Relaxed point defects in Ga2InAlAs4 (Pmn21)

Each is one defect in a periodic cell, named by the atoms that it adds and removes. Nearby atoms may have rearranged, and its site needn't be the most stable one. Unless it was free, the lattice is the bulk crystal's, which may come from another functional.

One interstitial As atom (Al6As25Ga12In6, charge +2, atomic moments summing to 0.6 μB), loosely relaxed in r2SCAN+rVV10:
49
Lattice="0 7.031 -6.6913 8.1081 0 -6.6913 -8.1081 -7.031 -6.6913" pbc="T T T"
As -0.022 -1.135 -17.493
Al -0.031 1.168 -16.752
As 2.015 -2.328 -14.354
As -0.141 -5.743 -14.314
As -2.186 -2.368 -14.293
As 0.084 1.279 -14.312
As 5.935 4.643 -14.258
As -4.08 1.184 -14.056
As 4.038 1.217 -14.109
Ga -2.113 -4.623 -13.385
Al -4.102 -1.184 -13.374
In -0.093 -1.154 -13.365
Ga -1.911 2.306 -13.401
Ga 2.035 2.421 -13.385
As 1.955 -4.604 -10.981
As 6.193 2.404 -10.957
As -1.935 -4.652 -10.925
As -4.077 -1.361 -10.931
As 4.069 -1.291 -10.884
As -1.862 2.319 -10.899
As 1.916 2.391 -10.939
As 4.047 5.727 -10.905
As -0.053 -1.141 -10.734
Ga -6.137 -2.379 -10.118
Ga 6.085 4.682 -10.053
In -4.06 -5.869 -10.017
Ga -2.056 -2.395 -10.031
Ga 1.958 -2.315 -9.972
In -4.031 1.079 -10.024
Al 0.073 1.163 -9.958
In 4.066 1.345 -9.976
Ga 2.032 4.666 -10.03
As 2.094 4.66 -7.583
As -2.182 -2.382 -7.531
As 2.071 -2.347 -7.54
As -0.005 1.327 -7.539
As 4.01 1.143 -7.384
Ga -6.258 -4.65 -6.857
Al -4.168 -1.096 -6.762
Al 4.02 -1.191 -6.665
Ga -2.044 2.394 -6.708
Ga 2.012 2.399 -6.68
In -0.045 5.87 -6.727
In -0.048 -1.12 -6.642
As -4.135 -3.441 -5.517
As 1.921 2.366 -4.227
As 0.013 -1.151 -4.037
Al -0.014 1.191 -3.367
Ga -1.94 -2.399 -3.299

One interstitial As atom (Al6As25Ga12In6, charge -2, atomic moments summing to 0.5 μB), loosely relaxed in r2SCAN+rVV10:
49
Lattice="0 7.031 -6.6913 8.1081 0 -6.6913 -8.1081 -7.031 -6.6913" pbc="T T T"
As 0.078 -1.123 -17.512
Al 0.04 1.176 -16.717
As -0.081 -5.789 -14.328
As -2.087 -2.387 -14.272
As 0.013 1.271 -14.275
As 5.877 4.568 -14.277
As 3.988 1.002 -14.117
As -4.051 1.077 -14.1
Ga 2.055 2.366 -13.457
Ga -2.032 -4.65 -13.371
Al -4.044 -1.259 -13.37
In 0.043 -1.185 -13.35
Ga -2.037 2.315 -13.364
As 3.561 -2.775 -11.099
As 1.982 -4.808 -11.02
As 1.897 2.418 -10.974
As -1.905 -4.7 -10.913
As -4.029 -1.509 -10.931
As -1.935 2.253 -10.914
As 6.03 2.409 -10.853
As 4.182 5.723 -10.866
As -0.062 -1.119 -10.73
In -4.058 0.96 -10.07
In -4.083 -5.876 -10.035
Ga -1.985 -2.457 -9.981
Ga -6.115 -2.445 -10.047
Al 0.005 1.189 -10.009
Ga 2.188 4.631 -10.036
Ga 6.236 4.686 -10.048
In 3.744 1.001 -9.861
Ga 2.155 -1.43 -9.757
As -5.994 -2.474 -7.605
As 2.136 4.596 -7.571
As -2.138 -2.449 -7.548
As 2.073 -2.323 -7.477
As -0.051 1.288 -7.53
As 4.028 1.154 -7.28
Ga -6.132 -4.788 -6.76
In -0.064 5.805 -6.775
Al 4.028 -1.204 -6.607
Ga -2.15 2.296 -6.631
Ga 1.975 2.353 -6.626
Al -4.093 -1.356 -6.505
In -0.069 -1.162 -6.534
As -2.783 -0.436 -4.566
As 1.819 2.301 -4.187
As 0.105 -1.323 -3.924
Al -0.168 1.069 -3.403
Ga -2.158 -2.483 -3.339

One interstitial Ga atom (Al6As24Ga13In6, charge +3), loosely relaxed in r2SCAN+rVV10:
49
Lattice="0 7.031 -6.6913 8.1081 0 -6.6913 -8.1081 -7.031 -6.6913" pbc="T T T"
As -0.015 -1.226 -17.425
Al 0.005 1.11 -16.735
As -2.127 -2.479 -14.269
As 0.057 1.347 -14.296
As 5.999 4.653 -14.276
As 0.005 -5.68 -14.228
As -3.884 1.036 -14.164
As 4.093 1.132 -14.071
Ga -2.254 -4.822 -13.476
Al -4.031 -1.271 -13.366
In 0.019 -1.091 -13.427
Ga 2.09 2.346 -13.359
Ga -1.971 2.385 -13.379
Ga 0.011 -3.632 -12.33
As -1.913 -4.662 -10.969
As 1.962 -4.705 -10.946
As 4.056 -1.352 -10.925
As -4.081 -1.315 -10.926
As 6.151 2.346 -10.923
As -1.905 2.398 -10.944
As 1.92 2.407 -10.932
As 4.061 5.674 -10.948
As -0.015 -1.144 -10.72
In -4.132 -5.944 -10.078
In 4.006 1.129 -10.078
Ga -6.086 -2.384 -10.032
Ga 2.033 -2.361 -9.999
Ga -2.067 -2.339 -10.002
In -3.95 1.13 -9.984
Al 0.007 1.226 -10.016
Ga 6.061 4.613 -10.035
Ga 2.008 4.679 -10.029
As -5.93 -2.428 -7.582
As -2.091 -2.385 -7.569
As 2.078 -2.437 -7.57
As -0.018 1.305 -7.571
As 2.131 4.644 -7.587
As 3.884 1.038 -7.461
Ga -5.833 -4.764 -6.767
Al 4.034 -1.277 -6.703
Al -4.021 -1.216 -6.673
Ga -2.007 2.393 -6.68
Ga 1.972 2.381 -6.691
In 0.015 5.867 -6.656
In 0.016 -1.132 -6.64
As 1.916 2.385 -4.242
As -0.004 -1.132 -4.019
Ga -2.014 -2.368 -3.331
Al -0.014 1.229 -3.318

One interstitial Ga atom (Al6As24Ga13In6, charge +1), relaxed in r2SCAN+rVV10:
49
Lattice="0 7.031 -6.6913 8.1081 0 -6.6913 -8.1081 -7.031 -6.6913" pbc="T T T"
As -0.012 -1.202 -17.488
Al 0.007 1.112 -16.769
As -0.005 -5.71 -14.286
As -2.127 -2.4 -14.289
As 0.005 1.269 -14.262
As 5.99 4.642 -14.307
As -4.07 1.128 -14.129
As 4.074 1.151 -14.127
Ga -2.051 -4.664 -13.412
Al -4.069 -1.204 -13.436
In -0.003 -1.224 -13.366
Ga -2.08 2.357 -13.396
Ga 2.072 2.371 -13.398
As 1.936 -4.651 -10.953
As -4.154 -1.264 -10.984
As 4.168 -1.258 -10.973
As -1.919 2.373 -10.951
As 1.933 2.36 -10.953
As -1.95 -4.682 -10.947
As 6.194 2.371 -10.948
As 4.068 5.685 -10.935
As -0.004 -1.189 -10.751
In -4.073 -5.914 -10.061
Ga -6.115 -2.404 -10.063
Ga -2.174 -2.345 -10.138
Ga 2.181 -2.315 -10.139
In -4.043 1.177 -10.055
Al 0.01 1.184 -10.064
Ga 2.035 4.632 -10.076
Ga 6.1 4.63 -10.055
In 4.071 1.184 -10.034
Ga 0.018 -3.454 -8.93
As -5.979 -2.396 -7.608
As -2.142 -2.37 -7.614
As 2.149 -2.346 -7.613
As 0.001 1.359 -7.62
As 2.119 4.644 -7.624
As 4.043 1.141 -7.412
Ga -6.078 -4.663 -6.734
Al -4.082 -1.169 -6.72
Al 4.1 -1.181 -6.684
In -0.003 -1.066 -6.677
Ga -2.035 2.389 -6.709
Ga 2.03 2.391 -6.719
In 0.002 5.881 -6.735
As 1.932 2.367 -4.265
As 0.03 -1.152 -4.064
Ga -1.961 -2.388 -3.371
Al 0.015 1.198 -3.354

One interstitial Al atom (Al7As24Ga12In6, charge +3), relaxed in r2SCAN+rVV10:
49
Lattice="0 7.031 -6.6913 8.1081 0 -6.6913 -8.1081 -7.031 -6.6913" pbc="T T T"
As -0.012 -1.235 -17.449
Al -0.042 1.084 -16.773
As -0.091 -5.754 -14.286
As -2.139 -2.376 -14.281
As 2.127 -2.336 -14.308
As 0.097 1.259 -14.325
As 5.99 4.656 -14.248
As -4.05 1.224 -14.034
As 4.066 1.201 -14.033
Ga -1.852 2.401 -13.513
Ga -2.098 -4.637 -13.395
Al -4.049 -1.172 -13.363
In -0.027 -1.18 -13.38
Ga 2.032 2.419 -13.388
As 4.068 -1.583 -11.01
As 1.873 2.355 -10.951
As -1.919 -4.684 -10.942
As 1.909 -4.655 -10.919
As -4.045 -1.379 -10.925
As 6.176 2.317 -10.941
As -1.923 2.374 -10.935
As 4.069 5.696 -10.894
As -0.026 -1.173 -10.767
Ga -6.087 -2.42 -10.08
Ga -2.004 -2.419 -10.057
In -4.05 -5.879 -10.048
Ga 1.94 -2.37 -9.961
Al 0.025 1.117 -10.002
In 4.023 1.216 -10.018
Ga 2.054 4.637 -10.028
Ga 6.077 4.599 -10.039
In -4.062 0.999 -9.911
As -2.095 -2.341 -7.601
As 0.008 1.344 -7.579
As 2.148 4.67 -7.584
As 2.118 -2.355 -7.545
As 4.033 1.112 -7.408
Ga -6.25 -4.621 -6.831
Al -4.046 -1.143 -6.758
Al 4.06 -1.203 -6.656
In 0.014 -1.097 -6.662
Ga -2.004 2.404 -6.693
Ga 2.042 2.403 -6.713
In 0.018 5.847 -6.68
Al -4.076 -3.889 -5.359
As 1.934 2.351 -4.25
As 0.051 -1.164 -4.052
Al 0.02 1.173 -3.353
Ga -1.904 -2.37 -3.28

One interstitial Al atom (Al7As24Ga12In6, charge +1), relaxed in r2SCAN+rVV10:
49
Lattice="0 7.031 -6.6913 8.1081 0 -6.6913 -8.1081 -7.031 -6.6913" pbc="T T T"
As -0.014 -1.202 -17.483
Al 0.007 1.122 -16.775
As -0.008 -5.708 -14.278
As -2.118 -2.394 -14.278
As 0.004 1.31 -14.292
As 5.983 4.643 -14.31
As -4.079 1.124 -14.135
As 4.078 1.148 -14.131
Ga -2.053 -4.661 -13.406
Al -4.073 -1.207 -13.439
In 0 -1.191 -13.356
Ga -2.089 2.346 -13.398
Ga 2.078 2.366 -13.397
As -4.174 -1.257 -10.988
As 4.191 -1.255 -10.988
As 1.93 2.345 -10.954
As -1.911 2.365 -10.954
As -1.943 -4.679 -10.939
As 1.927 -4.641 -10.944
As 6.198 2.37 -10.946
As 4.069 5.674 -10.938
As -0.005 -1.226 -10.726
Ga -2.193 -2.349 -10.156
Ga 2.202 -2.313 -10.156
In -4.071 -5.922 -10.067
Ga -6.125 -2.41 -10.055
In -4.044 1.182 -10.06
Al 0.01 1.162 -10.062
Ga 2.039 4.619 -10.079
In 4.075 1.179 -10.034
Ga 6.104 4.628 -10.046
Al 0.02 -3.418 -8.906
As -5.981 -2.391 -7.602
As -2.114 -2.387 -7.63
As 2.122 -2.353 -7.63
As 0.002 1.374 -7.622
As 2.115 4.642 -7.628
As 4.042 1.138 -7.411
Ga -6.082 -4.658 -6.73
Al -4.065 -1.176 -6.735
Al 4.086 -1.187 -6.69
In -0.006 -1.041 -6.662
Ga -2.037 2.394 -6.706
Ga 2.034 2.394 -6.715
In -0.004 5.878 -6.731
As 1.931 2.364 -4.262
As 0.036 -1.156 -4.055
Ga -1.953 -2.396 -3.373
Al 0.016 1.196 -3.345

One interstitial Al atom (Al7As24Ga12In6, charge +2, atomic moments summing to 0.5 μB), loosely relaxed in r2SCAN+rVV10:
49
Lattice="0 7.031 -6.6913 8.1081 0 -6.6913 -8.1081 -7.031 -6.6913" pbc="T T T"
As -0.011 -1.22 -17.493
Al -0.001 1.083 -16.791
As -0.012 -5.703 -14.283
As -2.13 -2.38 -14.295
As 0.004 1.358 -14.303
As 5.974 4.647 -14.306
As -4.099 1.133 -14.118
As 4.092 1.152 -14.125
Ga -2.047 -4.651 -13.416
Al -4.081 -1.202 -13.437
In 0.009 -1.209 -13.4
Ga -2.11 2.334 -13.377
Ga 2.098 2.355 -13.369
As -4.163 -1.262 -10.984
As 4.193 -1.27 -10.995
As -1.936 -4.682 -10.936
As 1.904 -4.643 -10.932
As 1.929 2.344 -10.939
As -1.922 2.354 -10.945
As 6.196 2.364 -10.946
As 4.06 5.682 -10.948
As 0.001 -1.198 -10.753
Ga -2.181 -2.348 -10.176
Ga 2.201 -2.311 -10.169
In -4.079 -5.916 -10.055
Ga -6.114 -2.42 -10.066
Ga 2.043 4.621 -10.07
Ga 6.089 4.625 -10.066
In -4.056 1.179 -10.045
Al 0.006 1.171 -10.046
In 4.08 1.178 -10.036
Al 0.026 -3.403 -8.897
As -5.953 -2.38 -7.615
As -2.078 -2.413 -7.633
As 2.11 -2.379 -7.629
As 0.001 1.358 -7.609
As 2.111 4.642 -7.622
As 4.041 1.15 -7.415
Ga -6.105 -4.644 -6.728
Al -4.045 -1.167 -6.747
Al 4.085 -1.17 -6.697
Ga -2.028 2.401 -6.698
Ga 2.034 2.395 -6.715
In -0.008 5.887 -6.741
In 0.004 -1.038 -6.625
As 1.932 2.358 -4.265
As 0.031 -1.165 -4.033
Ga -1.958 -2.41 -3.362
Al 0.016 1.197 -3.348

One interstitial In atom (Al6As24Ga12In7, charge +3), relaxed in r2SCAN+rVV10:
49
Lattice="0 7.031 -6.6913 8.1081 0 -6.6913 -8.1081 -7.031 -6.6913" pbc="T T T"
As -0.011 -1.163 -17.456
Al -0.035 1.18 -16.728
In 4.081 3.503 -15.748
As -0.025 -5.696 -14.303
As -2.107 -2.398 -14.313
As 2.101 -2.394 -14.291
As -0.025 1.339 -14.284
As 6.015 4.664 -14.282
As -4.067 1.129 -14.097
As 4.052 1.143 -14.061
Al -4.042 -1.215 -13.459
In -0.017 -1.131 -13.46
Ga -2.047 -4.644 -13.403
Ga -2.075 2.367 -13.412
Ga 1.972 2.359 -13.346
As -1.939 -4.685 -10.961
As 1.871 -4.639 -10.96
As -4.076 -1.471 -11
As 4.063 -1.321 -10.954
As 6.17 2.333 -10.908
As -1.942 2.428 -10.934
As 1.909 2.355 -10.924
As 4.095 5.694 -10.919
As -0.144 -1.061 -10.831
Ga 1.814 -2.269 -10.174
In -4.119 0.913 -10.155
Ga -2.02 -2.438 -10.067
Ga 2.108 4.614 -10.056
Ga 6.106 4.619 -10.064
In -4.051 -5.9 -10.035
Ga -6.137 -2.405 -10.043
In 4.033 1.149 -10.007
Al -0.025 1.234 -10.015
As -2.135 -2.407 -7.627
As 2.129 -2.356 -7.591
As 0.036 1.35 -7.59
As 2.134 4.627 -7.621
As 4.051 1.17 -7.403
In -0.101 -1.092 -6.754
Ga -6.082 -4.667 -6.745
Al -4.069 -1.254 -6.74
Al 4.069 -1.131 -6.653
Ga 2.056 2.394 -6.681
In 0.132 5.957 -6.672
Ga -1.977 2.349 -6.639
As 1.958 2.384 -4.247
As 0.192 -1.086 -4.15
Ga -1.775 -2.235 -3.466
Al 0.046 1.231 -3.363

One interstitial In atom (Al6As24Ga12In7, charge +1), relaxed in r2SCAN+rVV10:
49
Lattice="0 7.031 -6.6913 8.1081 0 -6.6913 -8.1081 -7.031 -6.6913" pbc="T T T"
As -0.008 -1.178 -17.4
Al 0.008 1.168 -16.715
As 0.009 -5.718 -14.264
As -2.292 -2.505 -14.339
As 0.02 1.297 -14.256
As 6.004 4.64 -14.242
As -4.049 1.103 -14.088
As 4.1 1.15 -14.108
In -0.205 -1.3 -13.538
Ga -2.045 -4.719 -13.373
Ga -2.037 2.312 -13.365
Ga 2.061 2.53 -13.439
Al -4.104 -1.215 -13.348
In 2.021 -0.003 -12.199
As -1.935 -4.711 -10.924
As 1.93 -4.706 -10.937
As -4.069 -1.359 -10.902
As 4.16 -1.388 -10.911
As -1.931 2.344 -10.917
As 1.933 2.447 -10.881
As 6.198 2.357 -10.943
As 4.043 5.698 -10.943
As -0.081 -1.212 -10.786
Ga 2.03 -2.434 -10.081
Ga 6.069 4.622 -10.092
In -4.06 -5.913 -10.03
Ga -2.066 -2.467 -10.032
Ga -6.097 -2.421 -10.042
In -4.05 1.115 -10.047
Al -0.015 1.175 -10.018
In 4.116 1.155 -9.978
Ga 2.033 4.738 -9.984
As -2.045 -2.479 -7.593
As -5.975 -2.408 -7.581
As 2.119 -2.285 -7.645
As 0.014 1.302 -7.577
As 2.086 4.649 -7.546
As 4.046 1.118 -7.375
Ga -6.064 -4.681 -6.698
Al -3.931 -1.265 -6.736
Al 4.058 -1.207 -6.697
In -0.006 -1.135 -6.667
Ga -2.002 2.376 -6.699
Ga 2.031 2.368 -6.689
In -0.011 5.901 -6.645
As 1.928 2.345 -4.236
As 0.017 -1.144 -4.05
Ga -1.924 -2.437 -3.291
Al 0.008 1.19 -3.328

One interstitial In atom (Al6As24Ga12In7, charge +2, atomic moments summing to 0.6 μB), relaxed in r2SCAN+rVV10:
49
Lattice="0 7.031 -6.6913 8.1081 0 -6.6913 -8.1081 -7.031 -6.6913" pbc="T T T"
As 0.013 -1.16 -17.444
Al 0 1.178 -16.733
In 4.067 3.47 -15.705
As -0.007 -5.681 -14.283
As -2.112 -2.399 -14.319
As 2.113 -2.374 -14.289
As -0.024 1.332 -14.291
As 6.052 4.713 -14.264
As -4.067 1.135 -14.098
As 4.049 1.144 -14.097
Al -4.042 -1.217 -13.462
In -0.022 -1.134 -13.452
Ga -2.049 -4.646 -13.401
Ga -2.066 2.37 -13.415
Ga 1.966 2.379 -13.368
As -1.921 -4.696 -10.954
As 1.914 -4.654 -10.951
As -4.067 -1.537 -11.019
As 4.055 -1.307 -10.954
As -1.956 2.383 -10.942
As 1.915 2.369 -10.934
As 6.178 2.354 -10.924
As 4.089 5.696 -10.931
As -0.135 -1.072 -10.823
Ga 1.836 -2.273 -10.156
In -4.083 0.862 -10.189
Ga -2.011 -2.448 -10.056
Ga 2.088 4.629 -10.065
Ga 6.114 4.634 -10.073
In -4.048 -5.897 -10.039
Ga -6.123 -2.431 -10.044
Al -0.015 1.232 -10.031
In 4.044 1.165 -10.031
As -2.135 -2.398 -7.613
As 2.07 -2.328 -7.584
As 0.021 1.366 -7.599
As 2.135 4.637 -7.623
As 4.049 1.166 -7.415
Ga -6.076 -4.641 -6.732
Al -4.064 -1.235 -6.722
In -0.1 -1.066 -6.72
Al 4.054 -1.144 -6.673
Ga -1.99 2.388 -6.664
Ga 2.05 2.397 -6.69
In 0.12 5.961 -6.668
As 1.937 2.353 -4.248
As 0.139 -1.093 -4.114
Ga -1.827 -2.269 -3.448
Al 0.021 1.219 -3.342

In in place of one As atom (Al6As23Ga12In7, charge -2), loosely relaxed in r2SCAN+rVV10:
48
Lattice="0 7.031 -6.6913 8.1081 0 -6.6913 -8.1081 -7.031 -6.6913" pbc="T T T"
As -0.018 -1.18 -17.435
Al 0.02 1.194 -16.766
As 0.004 -5.704 -14.279
As -2.113 -2.391 -14.324
As 0 1.341 -14.33
As 5.986 4.668 -14.288
As -4.028 1.118 -14.075
As 4.046 1.126 -14.091
Ga -2.058 -4.643 -13.404
Al -4.027 -1.224 -13.371
In 0.017 -1.136 -13.369
Ga 2.014 2.384 -13.389
Ga -2.013 2.374 -13.339
As -1.958 -4.736 -10.955
As 1.996 -4.734 -10.942
As -4.058 -1.412 -10.932
As 4.074 -1.323 -10.911
As 6.144 2.344 -10.914
As -1.928 2.431 -10.882
As 1.919 2.452 -10.925
As 4.074 5.706 -10.946
In -0.014 -1.089 -10.684
Ga -6.089 -2.389 -10.066
Ga 2.033 -2.421 -10.073
In -4.003 1.063 -10.05
Ga 6.073 4.624 -10.058
Ga 2.051 4.694 -10.057
In -4.039 -5.919 -10.01
Ga -2.006 -2.457 -10.042
In 3.985 1.138 -10.047
Al 0.016 1.314 -9.963
As -5.969 -2.39 -7.631
As -2.158 -2.419 -7.559
As 2.16 -2.4 -7.586
As 2.133 4.669 -7.589
As -0.005 1.394 -7.513
As 4.028 1.146 -7.41
In -0.004 -1.144 -6.774
Ga -6.051 -4.647 -6.703
Al -4.062 -1.218 -6.665
Al 4.045 -1.194 -6.695
Ga -2.07 2.4 -6.675
Ga 2.034 2.41 -6.662
In -0.001 5.895 -6.68
As 1.939 2.357 -4.213
As 0.038 -1.128 -4.099
Ga -1.992 -2.317 -3.386
Al -0.001 1.192 -3.355

In in place of one As atom (Al6As23Ga12In7, charge -1, atomic moments summing to 0.5 μB), loosely relaxed in r2SCAN+rVV10:
48
Lattice="0 7.031 -6.6913 8.1081 0 -6.6913 -8.1081 -7.031 -6.6913" pbc="T T T"
As -0.026 -1.157 -17.451
Al 0.019 1.216 -16.784
As 0.009 1.375 -14.353
As 0.005 -5.708 -14.274
As -2.092 -2.376 -14.323
As 6 4.64 -14.284
As -4.045 1.112 -14.098
As 4.047 1.115 -14.089
Ga -2.037 -4.621 -13.399
Al -4.024 -1.228 -13.395
In 0.035 -1.083 -13.43
Ga -2.029 2.34 -13.371
Ga 2.027 2.373 -13.39
As 1.986 -4.702 -10.951
As -1.933 -4.641 -10.945
As -4.097 -1.378 -10.95
As 4.085 -1.331 -10.894
As -1.961 2.407 -10.915
As 1.926 2.393 -10.928
As 6.155 2.352 -10.922
As 4.07 5.709 -10.935
In -0.01 -1.164 -10.732
Ga -6.113 -2.384 -10.074
Ga 6.08 4.636 -10.062
Ga 2.043 4.674 -10.052
In -4.027 -5.889 -10.033
Ga 2.068 -2.417 -10.027
In -4.042 1.076 -10.04
In 4.023 1.128 -10.023
Al -0.03 1.357 -9.958
Ga -2.108 -2.377 -9.949
As -5.968 -2.391 -7.639
As 2.178 -2.406 -7.557
As 2.135 4.647 -7.591
As -2.167 -2.42 -7.509
As 0.001 1.334 -7.527
As 4.06 1.146 -7.391
Ga -6.055 -4.645 -6.713
In 0.011 -1.187 -6.737
Al 4.073 -1.199 -6.686
Ga -2.062 2.371 -6.684
Ga 2.045 2.386 -6.676
In 0.007 5.886 -6.692
Al -4.08 -1.217 -6.647
As 1.933 2.359 -4.227
As 0.035 -1.141 -4.082
Ga -1.983 -2.338 -3.373
Al 0.001 1.191 -3.346

As in place of one Al atom (Al11As49Ga24In12, charge +2), relaxed in r2SCAN+rVV10:
96
Lattice="8.1081 7.031 -6.6913 -8.1081 7.031 -6.6913 0 14.0621 6.6913" pbc="T T T"
As 0.011 12.899 -10.754
Ga -2.076 11.7 -9.997
Ga 2.101 11.701 -9.994
As 0.014 15.262 -10.024
As 0.011 8.333 -7.565
As -2.124 11.662 -7.56
As 2.15 11.661 -7.559
As -2.102 18.723 -7.55
As 2.127 18.722 -7.553
As 0.012 22.406 -7.566
As 0.011 15.361 -7.548
As -4.044 8.165 -7.377
As 4.065 8.165 -7.377
As -4.07 15.186 -7.37
As 4.091 15.185 -7.37
Ga -6.079 9.381 -6.728
Ga -2.022 9.382 -6.678
Ga 2.043 9.382 -6.676
Ga 6.101 9.382 -6.73
Al -4.056 12.837 -6.664
In 0.013 12.84 -6.67
Al 4.082 12.837 -6.666
Ga -2.087 16.453 -6.699
Ga 2.108 16.453 -6.699
In 0.013 26.969 -6.741
In 0.013 19.959 -6.638
As 1.949 16.434 -4.251
As -4.013 5.709 -4.238
As 4.037 5.709 -4.239
As -6.145 9.434 -4.214
As -1.935 9.421 -4.227
As 1.962 9.421 -4.224
As 6.172 9.433 -4.215
As -4.05 12.715 -4.219
As 4.083 12.719 -4.22
As -1.923 16.433 -4.25
As -6.153 16.458 -4.226
As 6.182 16.458 -4.226
As -4.028 19.795 -4.225
As 4.068 19.796 -4.227
As -1.908 23.508 -4.229
As 1.935 23.511 -4.228
As 0.014 5.893 -4.044
As 0.02 12.92 -4.048
As 0.018 19.96 -4.024
Ga 2.042 18.722 -3.355
Ga -1.983 4.646 -3.338
Ga 2.008 4.643 -3.336
In -4.004 8.137 -3.289
In 4.031 8.136 -3.289
Al 0.013 8.241 -3.341
Ga -6.109 11.749 -3.292
Ga -1.999 11.687 -3.328
Ga 2.041 11.686 -3.326
Ga 6.136 11.748 -3.289
In -4.05 15.2 -3.328
In 4.077 15.204 -3.326
Al 0.014 15.269 -3.345
Ga -6.059 18.733 -3.344
Ga -2.002 18.719 -3.349
Ga 6.102 18.732 -3.342
In -4.034 22.261 -3.322
Al 0.014 22.313 -3.324
In 4.06 22.26 -3.322
As 0.011 1.303 -0.909
As -2.095 4.635 -0.878
As 2.122 4.634 -0.877
As 0.011 8.344 -0.889
As -2.1 11.673 -0.881
As 2.128 11.673 -0.88
As 0.009 15.373 -0.893
As -5.968 18.697 -0.885
As -2.101 18.696 -0.896
As 2.127 18.697 -0.901
As 5.994 18.696 -0.885
As -4.045 15.205 -0.701
As 4.064 15.206 -0.7
In 0.014 5.889 0.014
Ga -2.005 9.41 0.017
Ga 2.026 9.41 0.017
Al -4.025 12.864 0.012
In 0.013 12.915 0.021
Al 4.052 12.866 0.014
Ga -6.063 16.43 0.006
Ga -2.024 16.43 -0.002
Ga 2.042 16.432 -0.004
Ga 6.084 16.428 0.006
Al -4.033 19.873 -0.005
In 0.014 19.926 0.016
Al 4.058 19.874 -0.006
As -1.928 16.447 2.453
As 1.953 16.445 2.452
As 0.013 5.923 2.644
As 0.02 12.916 2.649
Al 0.013 15.268 3.317
Al 0.014 8.273 3.365

As in place of one Ga atom (Al12As49Ga23In12, charge +2), relaxed in r2SCAN+rVV10:
96
Lattice="8.1081 7.031 -6.6913 -8.1081 7.031 -6.6913 0 14.0621 6.6913" pbc="T T T"
As -0.003 12.905 -10.73
Al -0.052 15.244 -10.053
Ga -2.03 11.685 -10.038
Ga 2.014 11.677 -10.017
As -0.014 8.327 -7.578
As -2.114 11.688 -7.586
As 2.11 11.669 -7.574
As 0.005 15.379 -7.602
As -2.133 18.696 -7.57
As 2.113 18.699 -7.595
As -0.011 22.397 -7.578
As -4.037 8.167 -7.42
As 4.059 8.163 -7.399
As -4.079 15.188 -7.399
As 4.043 15.204 -7.391
As -6.076 9.394 -6.685
Ga -1.998 9.45 -6.659
Ga 2.029 9.403 -6.686
Ga 6.03 9.443 -6.653
In 0.009 12.922 -6.673
Al 4.038 12.853 -6.682
Ga -2.042 16.421 -6.696
Ga 2.027 16.437 -6.687
In -0.011 19.935 -6.683
Al -4.015 12.858 -6.65
In 0.014 26.894 -6.647
As -4.063 5.699 -4.223
As 4.055 5.726 -4.225
As -6.159 9.424 -4.204
As -1.923 9.43 -4.221
As 1.933 9.432 -4.237
As 6.155 9.435 -4.221
As -4.034 12.764 -4.214
As 4.052 12.755 -4.231
As -6.174 16.451 -4.235
As -1.935 16.456 -4.244
As 1.932 16.451 -4.239
As 6.165 16.455 -4.237
As -4.054 19.77 -4.229
As 4.049 19.778 -4.245
As -1.926 23.484 -4.235
As 1.933 23.479 -4.229
As 0.001 19.951 -4.056
As 0.004 5.887 -4.034
As -0.003 12.927 -4.048
Ga 2.023 4.642 -3.397
Ga -2.011 4.652 -3.352
Ga -6.083 11.767 -3.352
Ga -6.091 18.721 -3.354
Ga 2.019 18.726 -3.359
Ga 6.082 18.729 -3.361
In -4.061 22.246 -3.416
In -3.989 8.141 -3.317
Al 0.017 8.241 -3.345
In 4.032 8.189 -3.329
Ga -2.005 11.7 -3.319
Ga 2.018 11.703 -3.344
Ga 6.074 11.707 -3.323
In -4.051 15.24 -3.321
In 4.052 15.217 -3.328
Al -0.006 15.277 -3.348
Ga -2.01 18.726 -3.35
In 4.046 22.231 -3.335
Al 0.001 22.294 -3.343
As -0.016 1.286 -0.88
As -2.133 4.65 -0.901
As 2.093 4.655 -0.88
As 0.007 8.343 -0.893
As -2.11 11.671 -0.874
As 2.107 11.677 -0.888
As -0.015 15.385 -0.895
As -5.996 18.667 -0.9
As -2.13 18.733 -0.891
As 2.115 18.717 -0.903
As 5.985 18.715 -0.902
As -4.052 15.202 -0.7
As 4.054 15.205 -0.702
Ga -2.035 9.399 0.004
Ga 2.029 9.41 0.009
Al -4.053 12.851 -0.008
In -0.002 12.926 0.021
Al 4.044 12.855 0.002
Ga -6.082 16.399 0.01
Ga -2.043 16.445 0.004
Ga 2.03 16.437 -0.046
Ga 6.072 16.437 -0.002
Al -4.096 19.838 0.03
In 0.001 19.934 0.023
Al 4.05 19.881 0.005
In -0.076 5.912 0.058
As 1.937 16.452 2.418
As -1.941 16.447 2.466
As -0.016 5.907 2.664
As 0.001 12.925 2.657
Al 0.019 15.281 3.296
Al -0.006 8.266 3.354
